Relaxed structures from a DFT study of Cl substituting for Al at the coincidence interface of NiAl(110) with Ta-terminated WC-type TaN(0001)

They can include metastable forms and reference structures, such as a clean host or a free molecule. Learned potentials proposed many of the starting structures, and made any amorphous part.

A slab (Al77ClN60Ni78Ta80), relaxed in r2SCAN with the first 66 atoms held:
296
Lattice="-8.5906 8.0993 0 -5.7271 -12.149 0 0 0 34.22" pbc="T T F"
N -5.776 -12.077 13.678
N -7.926 -10.06 13.691
N -5.057 -9.253 13.666
N -7.192 -7.238 13.715
N -4.347 -6.405 13.658
N -9.377 -5.212 13.719
N -6.496 -4.389 13.7
N -3.619 -3.574 13.664
N -11.529 -3.186 13.681
N -8.662 -2.391 13.712
N -5.774 -1.571 13.706
N -2.891 -0.736 13.701
N -10.801 -0.348 13.687
N -7.946 0.446 13.712
N -5.075 1.257 13.721
N -10.095 2.502 13.665
N -7.24 3.281 13.685
N -4.354 4.089 13.689
N -9.35 5.323 13.689
N -6.504 6.116 13.692
Ta -6.258 -10.439 15.127
Ta -10.57 -6.49 15.116
Ta -4.807 -4.744 15.087
Ta -12.706 -4.4 15.136
Ta -1.972 -3.976 15.134
Ta -4.045 -1.955 15.143
Ta -12.017 -1.556 15.139
Ta -1.183 -1.141 15.142
Ta -11.3 1.288 15.13
Ta -8.502 2.066 15.136
Ta -8.389 -8.433 15.154
Ta -5.473 -7.631 15.151
Ta -7.681 -5.612 15.211
Ta -9.924 -3.611 15.167
Ta -6.971 -2.798 15.161
Ta -9.159 -0.771 15.153
Ta -6.274 0.002 15.209
Ta -3.388 0.92 15.209
Ta -5.632 2.887 15.154
Ta -7.689 4.861 15.161
Ni -6.776 -7.657 17.292
Ni -6.16 -3.87 17.343
Ni -3.618 -3.742 17.341
Ni -8.66 -3.427 17.311
Ni -9.226 4.608 17.335
Al -5 -9.488 17.447
Ni -9.249 -7.402 17.401
Al -4.876 -5.99 17.439
Ni -12.14 -3.371 17.392
Ni -11.786 0.283 17.415
Ni -0.622 0.339 17.368
Ni -8.971 0.642 17.386
Ni -6.026 4.74 17.429
Al -7.783 -9.829 17.483
Al -10.506 -5.218 17.467
Al -10.401 -1.681 17.462
Al -2.237 -1.731 17.526
Al -7.613 -1.33 17.498
Al -10.517 2.52 17.458
Al -7.501 2.811 17.491
Al -7.726 6.531 17.461
Al -5.051 -1.598 17.575
Ni -3.52 0.257 17.595
Ni -6.215 0.777 17.558
Al -4.656 2.576 17.6
Al -7.745 -5.571 17.841
Ta -6.258 -10.475 6.503
Ta -8.406 -8.45 6.508
Ta -5.543 -7.64 6.502
Ta -10.552 -6.427 6.508
Ta -7.691 -5.615 6.509
Ta -4.827 -4.804 6.502
Ta -12.7 -4.401 6.503
Ta -1.962 -3.995 6.5
Ta -9.836 -3.592 6.508
Ta -6.974 -2.78 6.509
Ta -4.111 -1.969 6.506
Ta -11.984 -1.566 6.502
Ta -1.247 -1.16 6.503
Ta -9.12 -0.757 6.507
Ta -6.257 0.054 6.511
Ta -3.395 0.864 6.509
Ta -11.268 1.269 6.5
Ta -8.404 2.077 6.505
Ta -5.541 2.887 6.509
Ta -7.688 4.913 6.504
N -5.781 -12.094 7.971
N -7.931 -10.069 7.976
N -5.066 -9.259 7.97
N -7.215 -7.234 7.976
N -4.35 -6.424 7.968
N -12.223 -6.021 7.973
N -9.361 -5.211 7.978
N -6.5 -4.399 7.976
N -3.634 -3.587 7.97
N -11.507 -3.186 7.973
N -8.645 -2.376 7.978
N -5.783 -1.565 7.979
N -2.918 -0.753 7.975
N -10.791 -0.351 7.971
N -7.928 0.458 7.977
N -5.066 1.268 7.98
N -10.076 2.485 7.969
N -7.212 3.293 7.975
N -4.35 4.103 7.978
N -9.36 5.32 7.97
Ta -6.262 -10.47 9.376
Ta -8.41 -8.447 9.384
Ta -5.546 -7.635 9.376
Ta -10.557 -6.424 9.383
Ta -7.695 -5.612 9.387
Ta -4.831 -4.8 9.374
Ta -12.704 -4.398 9.377
Ta -1.966 -3.99 9.372
Ta -9.841 -3.589 9.384
Ta -6.978 -2.778 9.386
Ta -4.114 -1.965 9.381
Ta -11.988 -1.563 9.375
Ta -1.25 -1.155 9.378
Ta -9.125 -0.754 9.383
Ta -6.262 0.056 9.389
Ta -3.398 0.868 9.387
Ta -11.272 1.273 9.372
Ta -8.409 2.08 9.379
Ta -5.546 2.889 9.386
Ta -7.693 4.916 9.378
N -5.781 -12.09 10.821
N -7.933 -10.067 10.83
N -5.067 -9.255 10.82
N -7.217 -7.228 10.833
N -4.351 -6.42 10.815
N -9.36 -5.211 10.836
N -6.505 -4.399 10.831
N -3.634 -3.581 10.818
N -11.509 -3.185 10.825
N -8.648 -2.376 10.834
N -5.784 -1.563 10.836
N -2.918 -0.748 10.831
N -10.793 -0.349 10.823
N -7.93 0.457 10.834
N -5.067 1.267 10.839
N -10.078 2.487 10.818
N -7.216 3.291 10.829
N -4.353 4.099 10.832
N -9.361 5.325 10.822
N -6.499 6.127 10.825
Ta -4.83 -4.795 12.249
Ta -6.259 -10.466 12.259
Ta -8.408 -8.447 12.274
Ta -5.544 -7.629 12.261
Ta -10.557 -6.429 12.267
Ta -7.694 -5.613 12.292
Ta -12.704 -4.4 12.261
Ta -1.963 -3.984 12.253
Ta -9.843 -3.593 12.277
Ta -6.981 -2.778 12.279
Ta -4.109 -1.957 12.27
Ta -11.988 -1.561 12.26
Ta -1.246 -1.15 12.267
Ta -9.127 -0.759 12.274
Ta -6.261 0.051 12.289
Ta -3.397 0.869 12.286
Ta -11.273 1.277 12.254
Ta -8.413 2.075 12.266
Ta -5.548 2.88 12.277
Ta -7.694 4.914 12.266
Ni -3.435 -5.668 19.429
Ni -12 -1.538 19.425
Ni -6.348 -9.675 19.492
Al -4.869 -7.68 19.489
Al -10.539 -7.568 19.54
Ni -11.953 -5.516 19.453
Al -13.468 -3.559 19.451
Al -4.857 -3.61 19.497
Al -2.028 -3.605 19.458
Al -10.524 -3.491 19.491
Ni -9.036 -1.5 19.508
Al -2.002 0.429 19.516
Al -10.507 0.481 19.462
Al -7.676 0.563 19.53
Ni -9.094 2.553 19.451
Al -7.677 4.61 19.461
Ni -9.184 6.548 19.459
Al -7.741 -7.631 19.562
Ni -6.205 -5.626 19.614
Al -7.644 -3.532 19.555
Ni -3.506 -1.567 19.583
Ni -6.284 -1.493 19.614
Al -4.855 0.51 19.597
Ni -3.376 2.489 19.606
Ni -6.215 2.577 19.571
Ni -9.197 -5.553 19.653
Al -4.84 -9.628 21.512
Ni -12.025 -3.537 21.485
Ni -3.41 -3.522 21.516
Al -10.569 -1.536 21.51
Al -1.967 -1.534 21.536
Ni -11.977 0.475 21.493
Ni -9.149 0.493 21.537
Ni -0.54 0.489 21.526
Al -10.573 2.52 21.495
Al -7.724 2.533 21.534
Ni -9.147 4.543 21.459
Ni -6.283 4.523 21.522
Al -7.711 6.571 21.5
Al -7.678 -9.622 21.583
Ni -9.132 -7.58 21.595
Ni -6.252 -7.585 21.554
Al -10.618 -5.568 21.579
Al -7.683 -5.577 21.585
Al -4.79 -5.59 21.564
Ni -9.141 -3.572 21.551
Ni -6.243 -3.567 21.571
Al -7.716 -1.53 21.581
Al -4.853 -1.518 21.596
Ni -6.288 0.519 21.591
Ni -3.39 0.494 21.591
Al -4.825 2.529 21.592
Al -1.965 -3.543 23.532
Al -7.729 4.545 23.535
Ni -6.232 -9.612 23.591
Al -7.664 -7.594 23.599
Al -4.813 -7.595 23.576
Ni -12.036 -5.584 23.578
Ni -9.146 -5.585 23.578
Ni -6.228 -5.561 23.608
Ni -3.392 -5.56 23.587
Al -10.596 -3.558 23.559
Al -7.706 -3.555 23.561
Al -13.425 -3.545 23.561
Al -4.815 -3.54 23.574
Ni -12.007 -1.528 23.575
Ni -9.17 -1.539 23.579
Ni -6.278 -1.525 23.586
Ni -3.383 -1.498 23.576
Al -10.592 0.495 23.567
Al -7.729 0.492 23.564
Al -4.842 0.509 23.579
Al -1.945 0.517 23.582
Ni -9.159 2.514 23.555
Ni -6.301 2.517 23.579
Ni -3.387 2.543 23.599
Al -4.864 4.546 23.567
Ni -9.125 6.588 23.571
Ni -9.133 -3.565 25.55
Ni -6.244 -11.641 25.619
Al -7.693 -9.616 25.608
Al -4.83 -9.607 25.644
Ni -9.151 -7.602 25.554
Ni -6.226 -7.59 25.63
Al -10.577 -5.581 25.58
Al -7.706 -5.582 25.577
Al -4.816 -5.587 25.649
Ni -6.265 -3.555 25.555
Ni -12.018 -3.548 25.613
Ni -3.389 -3.539 25.557
Al -10.569 -1.531 25.601
Al -7.708 -1.538 25.585
Al -4.84 -1.526 25.588
Al -1.975 -1.519 25.588
Ni -12.005 0.498 25.629
Ni -9.133 0.492 25.563
Ni -6.292 0.497 25.563
Ni -3.413 0.5 25.557
Al -10.553 2.524 25.58
Al -7.721 2.526 25.586
Al -4.853 2.52 25.588
Ni -6.291 4.543 25.569
Ni -9.148 4.556 25.563
Al -7.71 6.559 25.588
Ni -11.99 -5.592 27.501
Ni -9.136 -5.598 27.493
Ni -6.355 -5.561 27.488
Ni -3.299 -5.553 27.502
Ni -11.888 -1.562 27.549
Ni -9.097 -1.539 27.507
Ni -6.276 -1.542 27.497
Ni -3.424 -1.545 27.499
Ni -9.121 2.517 27.513
Ni -6.288 2.517 27.501
Ni -3.452 2.511 27.503
Ni -9.147 6.566 27.505
Ni -6.373 -9.662 27.552
Al -7.728 -7.616 27.654
Al -13.426 -3.641 27.707
Al -10.52 -3.584 27.658
Al -7.7 -3.565 27.69
Al -4.837 -3.572 27.664
Al -1.969 -3.551 27.699
Al -10.535 0.49 27.667
Al -7.698 0.489 27.692
Al -4.855 0.483 27.681
Al -2.026 0.473 27.659
Al -7.711 4.547 27.692
Al -4.85 4.538 27.684
Cl -4.835 -10.002 29.306

A slab (Al77ClN60Ni78Ta80), relaxed in r2SCAN with the first 66 atoms held:
296
Lattice="-8.5906 8.0993 0 -5.7271 -12.149 0 0 0 34.22" pbc="T T F"
N -5.776 -12.077 13.678
N -7.926 -10.06 13.691
N -5.057 -9.253 13.666
N -7.192 -7.238 13.715
N -4.347 -6.405 13.658
N -9.377 -5.212 13.719
N -6.496 -4.389 13.7
N -3.619 -3.574 13.664
N -11.529 -3.186 13.681
N -8.662 -2.391 13.712
N -5.774 -1.571 13.706
N -2.891 -0.736 13.701
N -10.801 -0.348 13.687
N -7.946 0.446 13.712
N -5.075 1.257 13.721
N -10.095 2.502 13.665
N -7.24 3.281 13.685
N -4.354 4.089 13.689
N -9.35 5.323 13.689
N -6.504 6.116 13.692
Ta -6.258 -10.439 15.127
Ta -10.57 -6.49 15.116
Ta -4.807 -4.744 15.087
Ta -12.706 -4.4 15.136
Ta -1.972 -3.976 15.134
Ta -4.045 -1.955 15.143
Ta -12.017 -1.556 15.139
Ta -1.183 -1.141 15.142
Ta -11.3 1.288 15.13
Ta -8.502 2.066 15.136
Ta -8.389 -8.433 15.154
Ta -5.473 -7.631 15.151
Ta -7.681 -5.612 15.211
Ta -9.924 -3.611 15.167
Ta -6.971 -2.798 15.161
Ta -9.159 -0.771 15.153
Ta -6.274 0.002 15.209
Ta -3.388 0.92 15.209
Ta -5.632 2.887 15.154
Ta -7.689 4.861 15.161
Ni -6.776 -7.657 17.292
Ni -6.16 -3.87 17.343
Ni -3.618 -3.742 17.341
Ni -8.66 -3.427 17.311
Ni -9.226 4.608 17.335
Al -5 -9.488 17.447
Ni -9.249 -7.402 17.401
Al -4.876 -5.99 17.439
Ni -12.14 -3.371 17.392
Ni -11.786 0.283 17.415
Ni -0.622 0.339 17.368
Ni -8.971 0.642 17.386
Ni -6.026 4.74 17.429
Al -7.783 -9.829 17.483
Al -10.506 -5.218 17.467
Al -10.401 -1.681 17.462
Al -2.237 -1.731 17.526
Al -7.613 -1.33 17.498
Al -10.517 2.52 17.458
Al -7.501 2.811 17.491
Al -7.726 6.531 17.461
Al -5.051 -1.598 17.575
Ni -3.52 0.257 17.595
Ni -6.215 0.777 17.558
Al -4.656 2.576 17.6
Al -7.745 -5.571 17.841
Ta -6.258 -10.475 6.503
Ta -8.406 -8.45 6.508
Ta -5.543 -7.64 6.502
Ta -10.552 -6.427 6.508
Ta -7.69 -5.615 6.508
Ta -4.827 -4.804 6.502
Ta -12.7 -4.401 6.503
Ta -1.962 -3.995 6.5
Ta -9.836 -3.592 6.508
Ta -6.974 -2.78 6.509
Ta -4.111 -1.969 6.506
Ta -11.984 -1.566 6.502
Ta -1.247 -1.16 6.503
Ta -9.12 -0.757 6.507
Ta -6.257 0.054 6.511
Ta -3.395 0.864 6.509
Ta -11.268 1.269 6.5
Ta -8.404 2.077 6.505
Ta -5.541 2.887 6.509
Ta -7.688 4.913 6.504
N -5.781 -12.094 7.971
N -7.931 -10.069 7.976
N -5.066 -9.259 7.97
N -7.215 -7.234 7.976
N -4.35 -6.424 7.968
N -12.223 -6.021 7.973
N -9.361 -5.211 7.978
N -6.5 -4.399 7.976
N -3.634 -3.587 7.97
N -11.507 -3.186 7.973
N -8.645 -2.376 7.978
N -5.783 -1.565 7.979
N -2.918 -0.753 7.975
N -10.791 -0.351 7.971
N -7.928 0.458 7.977
N -5.066 1.268 7.98
N -10.076 2.485 7.969
N -7.212 3.293 7.975
N -4.35 4.103 7.978
N -9.36 5.32 7.97
Ta -6.262 -10.47 9.376
Ta -8.41 -8.447 9.384
Ta -5.546 -7.635 9.376
Ta -10.557 -6.424 9.383
Ta -7.695 -5.612 9.387
Ta -4.831 -4.8 9.374
Ta -12.704 -4.398 9.377
Ta -1.965 -3.99 9.372
Ta -9.841 -3.589 9.384
Ta -6.978 -2.778 9.386
Ta -4.114 -1.965 9.381
Ta -11.988 -1.563 9.375
Ta -1.25 -1.156 9.378
Ta -9.125 -0.754 9.383
Ta -6.262 0.056 9.389
Ta -3.398 0.868 9.387
Ta -11.272 1.273 9.372
Ta -8.409 2.08 9.379
Ta -5.546 2.889 9.386
Ta -7.693 4.916 9.378
N -5.781 -12.09 10.821
N -7.933 -10.067 10.83
N -5.067 -9.255 10.82
N -7.217 -7.228 10.833
N -4.351 -6.42 10.815
N -9.36 -5.211 10.836
N -6.505 -4.399 10.831
N -3.634 -3.581 10.818
N -11.509 -3.185 10.825
N -8.648 -2.376 10.834
N -5.784 -1.563 10.836
N -2.918 -0.748 10.831
N -10.793 -0.349 10.823
N -7.93 0.457 10.834
N -5.067 1.267 10.839
N -10.078 2.487 10.818
N -7.216 3.291 10.829
N -4.353 4.099 10.832
N -9.36 5.325 10.822
N -6.499 6.127 10.825
Ta -4.83 -4.795 12.249
Ta -6.259 -10.466 12.259
Ta -8.408 -8.447 12.274
Ta -5.544 -7.629 12.261
Ta -10.557 -6.429 12.267
Ta -7.694 -5.613 12.292
Ta -12.704 -4.401 12.261
Ta -1.963 -3.984 12.253
Ta -9.843 -3.593 12.277
Ta -6.981 -2.778 12.279
Ta -4.11 -1.957 12.27
Ta -11.988 -1.561 12.26
Ta -1.246 -1.15 12.267
Ta -9.127 -0.759 12.274
Ta -6.261 0.051 12.289
Ta -3.397 0.869 12.286
Ta -11.273 1.277 12.254
Ta -8.413 2.075 12.266
Ta -5.548 2.88 12.277
Ta -7.694 4.914 12.266
Ni -3.435 -5.674 19.424
Al -13.475 -3.557 19.449
Ni -11.999 -1.538 19.424
Ni -6.36 -9.673 19.494
Al -4.876 -7.683 19.483
Al -10.543 -7.565 19.54
Ni -11.954 -5.509 19.451
Al -4.856 -3.615 19.497
Al -2.026 -3.608 19.458
Al -10.521 -3.488 19.484
Ni -9.025 -1.501 19.509
Al -2.011 0.427 19.521
Al -10.496 0.481 19.458
Al -7.663 0.562 19.535
Ni -9.082 2.553 19.452
Al -7.672 4.612 19.462
Ni -9.188 6.548 19.459
Al -7.753 -7.634 19.558
Ni -9.2 -5.55 19.649
Ni -6.21 -5.631 19.61
Al -7.64 -3.533 19.551
Ni -3.509 -1.571 19.588
Ni -6.279 -1.502 19.62
Al -4.858 0.506 19.604
Ni -3.386 2.485 19.606
Ni -6.21 2.581 19.573
Al -4.851 -9.631 21.498
Ni -6.274 -7.593 21.543
Ni -9.132 -3.558 21.536
Ni -12.021 -3.532 21.472
Ni -3.412 -3.532 21.518
Al -10.558 -1.533 21.495
Al -1.977 -1.539 21.541
Ni -11.974 0.472 21.475
Ni -9.121 0.496 21.536
Ni -0.557 0.487 21.53
Al -10.561 2.516 21.481
Al -7.706 2.533 21.545
Ni -9.139 4.544 21.458
Ni -6.273 4.531 21.533
Al -7.711 6.575 21.491
Al -7.702 -9.63 21.587
Ni -9.149 -7.578 21.595
Al -10.611 -5.563 21.581
Al -7.699 -5.578 21.58
Al -4.795 -5.596 21.551
Ni -6.247 -3.576 21.571
Al -7.698 -1.529 21.591
Al -4.855 -1.526 21.61
Ni -6.274 0.516 21.617
Ni -3.408 0.483 21.605
Al -4.826 2.525 21.606
Al -4.816 -7.6 23.529
Ni -3.38 -5.575 23.549
Al -10.589 -3.561 23.541
Al -1.958 -3.553 23.524
Al -13.433 -3.549 23.537
Ni -11.995 -1.534 23.534
Al -10.571 0.49 23.53
Al -7.723 4.543 23.531
Ni -6.261 -9.617 23.578
Al -7.701 -7.601 23.591
Ni -12.031 -5.584 23.565
Ni -9.148 -5.583 23.601
Ni -6.255 -5.575 23.578
Al -7.71 -3.559 23.568
Al -4.819 -3.553 23.574
Ni -9.158 -1.539 23.564
Ni -6.259 -1.539 23.628
Ni -3.398 -1.522 23.601
Al -7.702 0.486 23.602
Al -4.836 0.498 23.635
Al -1.973 0.508 23.596
Ni -9.149 2.505 23.55
Ni -6.276 2.512 23.611
Ni -3.411 2.528 23.628
Al -4.856 4.541 23.6
Ni -9.126 6.585 23.558
Ni -6.225 -7.589 25.549
Ni -3.376 -3.553 25.543
Ni -6.262 -11.627 25.597
Al -7.692 -9.614 25.624
Al -4.809 -9.616 25.555
Ni -9.144 -7.626 25.633
Al -10.595 -5.587 25.59
Al -7.696 -5.576 25.596
Al -4.813 -5.566 25.574
Ni -12.021 -3.554 25.562
Ni -9.158 -3.571 25.557
Ni -6.262 -3.553 25.56
Al -10.577 -1.541 25.576
Al -7.732 -1.541 25.583
Al -1.95 -1.527 25.575
Ni -11.985 0.497 25.553
Ni -9.169 0.488 25.563
Ni -3.381 0.494 25.635
Al -10.563 2.525 25.577
Al -7.735 2.511 25.579
Ni -9.135 4.547 25.552
Ni -6.314 4.534 25.566
Al -7.714 6.573 25.581
Al -4.829 -1.502 25.667
Ni -6.271 0.492 25.652
Al -4.844 2.494 25.679
Ni -6.166 -9.593 27.465
Ni -12.036 -5.563 27.505
Ni -9.156 -5.57 27.497
Ni -3.392 -5.564 27.497
Ni -6.227 -5.542 27.488
Ni -6.387 -1.563 27.494
Ni -3.284 -1.592 27.483
Ni -11.992 -1.519 27.499
Ni -9.164 -1.536 27.502
Ni -9.156 2.517 27.51
Ni -6.405 2.566 27.497
Ni -9.126 6.588 27.513
Ni -3.35 2.687 27.585
Al -4.811 -7.569 27.694
Al -7.638 -7.526 27.652
Al -10.58 -3.556 27.686
Al -7.719 -3.564 27.681
Al -1.954 -3.563 27.697
Al -13.418 -3.54 27.713
Al -4.826 -3.532 27.658
Al -10.577 0.499 27.691
Al -7.743 0.489 27.679
Al -1.954 0.491 27.716
Al -7.735 4.561 27.703
Al -4.894 4.589 27.667
Cl -3.181 1.382 29.419
